Relaxed structures: F-43m InP(110) on I4/mmm BaO2(110)

3 cells of InP(110) on 4 of BaO2(110), with [1-10] along [1-11]; the film is strained by +4.2% and −4.6% in the plane and +0.9% along its normal. The learned potential PET-MAD placed the film on the substrate, for up to three pairs of terminations. DFT then relaxed up to 6 Å on each side of the interface, with the rest of the substrate held and the rest of the film rigid, and the same atoms of each slab alone.

The interface (28 Ba, 33 In, 56 O and 33 P atoms), relaxed in r2SCAN+rVV10:
150
Lattice="4.3344 0 0 0.2551 16.8509 0 0 0 53.76" pbc="T T F"
O 2.243 1.648 6.725
O 1.078 2.562 6.728
Ba 3.315 4.209 6.718
O 1.223 5.861 6.725
O 4.392 6.774 6.728
Ba 2.295 8.422 6.718
O 0.203 10.073 6.725
O 3.373 10.987 6.728
Ba 1.276 12.635 6.718
O 3.518 14.286 6.725
O 2.353 15.2 6.728
Ba 0.256 16.847 6.718
O 3.751 0.458 9.335
O 3.899 3.755 9.33
O 2.731 4.671 9.335
O 2.879 7.967 9.33
O 1.711 8.884 9.335
O 1.859 12.18 9.33
O 0.692 13.096 9.335
O 0.839 16.393 9.33
Ba 1.657 2.102 9.363
Ba 0.637 6.315 9.363
Ba 3.951 10.528 9.363
Ba 2.932 14.741 9.363
Ba 0 0 12.046
O 2.243 1.646 12.046
O 1.072 2.567 12.046
Ba 3.315 4.213 12.046
O 1.223 5.859 12.046
O 4.386 6.78 12.046
Ba 2.295 8.425 12.046
O 0.203 10.071 12.046
O 3.367 10.992 12.046
Ba 1.275 12.638 12.046
O 3.518 14.284 12.046
O 2.347 15.205 12.046
O 3.749 0.461 14.727
Ba 1.657 2.106 14.727
O 3.9 3.752 14.727
O 2.729 4.673 14.727
Ba 0.637 6.319 14.727
O 2.88 7.965 14.727
O 1.709 8.886 14.727
Ba 3.952 10.532 14.727
O 1.86 12.178 14.727
O 0.689 13.099 14.727
Ba 2.932 14.745 14.727
O 0.841 16.39 14.727
Ba 0 0 17.407
O 2.243 1.646 17.407
O 1.072 2.567 17.407
Ba 3.315 4.213 17.407
O 1.223 5.859 17.407
O 4.386 6.78 17.407
Ba 2.295 8.425 17.407
O 0.203 10.071 17.407
O 3.367 10.992 17.407
Ba 1.275 12.638 17.407
O 3.518 14.284 17.407
O 2.347 15.205 17.407
O 3.85 3.733 20.039
O 2.702 4.666 20.043
O 3.755 0.372 20.102
Ba 1.611 2.108 20.057
Ba 0.589 6.329 20.051
O 2.817 7.998 20.141
Ba 3.92 10.49 20.073
Ba 2.974 14.71 20.128
O 1.661 8.916 20.193
O 1.877 12.149 20.183
O 0.716 13.062 20.154
O 0.859 16.335 20.207
O 1.146 5.772 22.507
O 2.173 1.68 22.572
O 1.045 2.619 22.684
Ba 3.25 4.215 22.701
O 4.38 6.731 22.672
O 3.495 10.659 22.728
O 3.415 14.447 22.79
Ba 4.244 0.21 22.859
Ba 2.281 8.188 22.93
Ba 1.225 12.509 22.893
O 4.429 9.887 23.583
O 4.395 14.594 23.895
P 2.094 5.671 25.662
P 2.003 16.727 25.656
In 4.275 10.196 25.839
P 2.121 11.472 25.767
In 4.129 15.357 25.966
In 4.271 4.516 26.374
In 1.878 1.193 27.798
P 4.241 8.405 27.76
In 2.073 7.017 27.868
P 4.069 2.61 27.966
In 2.08 12.531 28.03
P 4.246 13.882 28.018
In 4.123 4.122 30.048
P 1.968 5.536 29.981
In 4.223 9.696 29.996
P 2.14 16.753 30.019
P 2.058 11.053 30.079
In 4.3 15.382 30.054
In 1.918 1.304 32.134
P 4.096 2.679 32.134
In 2.003 6.921 32.134
P 4.181 8.296 32.134
In 2.088 12.538 32.134
P 4.266 13.913 32.134
In 4.128 4.113 34.234
P 1.971 5.487 34.235
In 4.213 9.73 34.234
P 2.056 11.104 34.235
In 4.298 15.347 34.234
P 2.141 16.721 34.235
In 1.918 1.304 36.335
P 4.096 2.679 36.335
In 2.003 6.921 36.335
P 4.181 8.296 36.335
In 2.088 12.538 36.335
P 4.266 13.913 36.335
In 4.128 4.113 38.435
P 1.971 5.487 38.435
In 4.213 9.73 38.435
P 2.056 11.104 38.435
In 4.298 15.347 38.435
P 2.141 16.721 38.435
In 1.918 1.304 40.535
P 4.096 2.679 40.535
In 2.003 6.921 40.535
P 4.181 8.296 40.535
In 2.088 12.538 40.535
P 4.266 13.913 40.535
In 4.134 4.133 42.608
In 4.219 9.749 42.608
In 4.304 15.367 42.608
P 1.975 5.517 42.661
P 2.06 11.134 42.661
P 2.145 16.751 42.661
P 4.1 2.687 44.724
P 4.185 8.303 44.724
P 4.27 13.921 44.724
In 1.924 1.318 44.81
In 2.009 6.935 44.81
In 2.094 12.552 44.81
In 4.14 4.524 46.446
In 4.225 10.141 46.446
In 4.31 15.758 46.446
P 1.892 0.082 47.065
P 1.977 5.699 47.065
P 2.062 11.316 47.065

The strained slab of F-43m InP(110) alone (33 In and 33 P atoms), relaxed in r2SCAN+rVV10:
66
Lattice="4.3344 0 0 0.2551 16.8509 0 0 0 34.56" pbc="T T F"
P 1.837 0.052 6.533
P 1.922 5.67 6.534
P 2.007 11.286 6.533
In 4.088 4.5 7.167
In 4.172 10.116 7.166
In 4.258 15.733 7.166
In 1.867 1.276 8.787
In 1.952 6.892 8.787
In 2.038 12.509 8.787
P 4.042 2.656 8.891
P 4.127 8.273 8.891
P 4.213 13.89 8.891
In 4.081 4.103 11.002
P 1.92 5.488 10.95
In 4.166 9.72 11.002
P 2.005 11.105 10.95
In 4.251 15.337 11.001
P 2.09 16.723 10.95
In 1.866 1.275 13.08
P 4.043 2.65 13.08
In 1.951 6.892 13.08
P 4.128 8.267 13.08
In 2.036 12.509 13.08
P 4.213 13.884 13.08
In 4.076 4.084 15.18
P 1.918 5.458 15.18
In 4.161 9.701 15.18
P 2.003 11.075 15.18
In 4.246 15.318 15.18
P 2.088 16.692 15.18
In 1.866 1.275 17.28
P 4.043 2.65 17.28
In 1.951 6.892 17.28
P 4.128 8.267 17.28
In 2.036 12.509 17.28
P 4.213 13.884 17.28
In 4.076 4.084 19.38
P 1.918 5.458 19.381
In 4.161 9.701 19.38
P 2.003 11.075 19.381
In 4.246 15.318 19.38
P 2.088 16.692 19.381
In 1.866 1.275 21.481
P 4.043 2.65 21.481
In 1.951 6.892 21.481
P 4.128 8.267 21.481
In 2.036 12.509 21.481
P 4.213 13.884 21.481
In 4.081 4.103 23.553
P 1.922 5.488 23.606
In 4.166 9.72 23.553
P 2.007 11.105 23.606
In 4.251 15.337 23.553
P 2.092 16.722 23.606
P 4.047 2.658 25.67
P 4.132 8.274 25.67
P 4.217 13.891 25.67
In 1.871 1.289 25.756
In 1.956 6.906 25.756
In 2.041 12.523 25.756
In 4.087 4.495 27.391
In 4.172 10.112 27.391
In 4.257 15.729 27.391
P 1.839 0.053 28.011
P 1.924 5.67 28.011
P 2.009 11.287 28.011
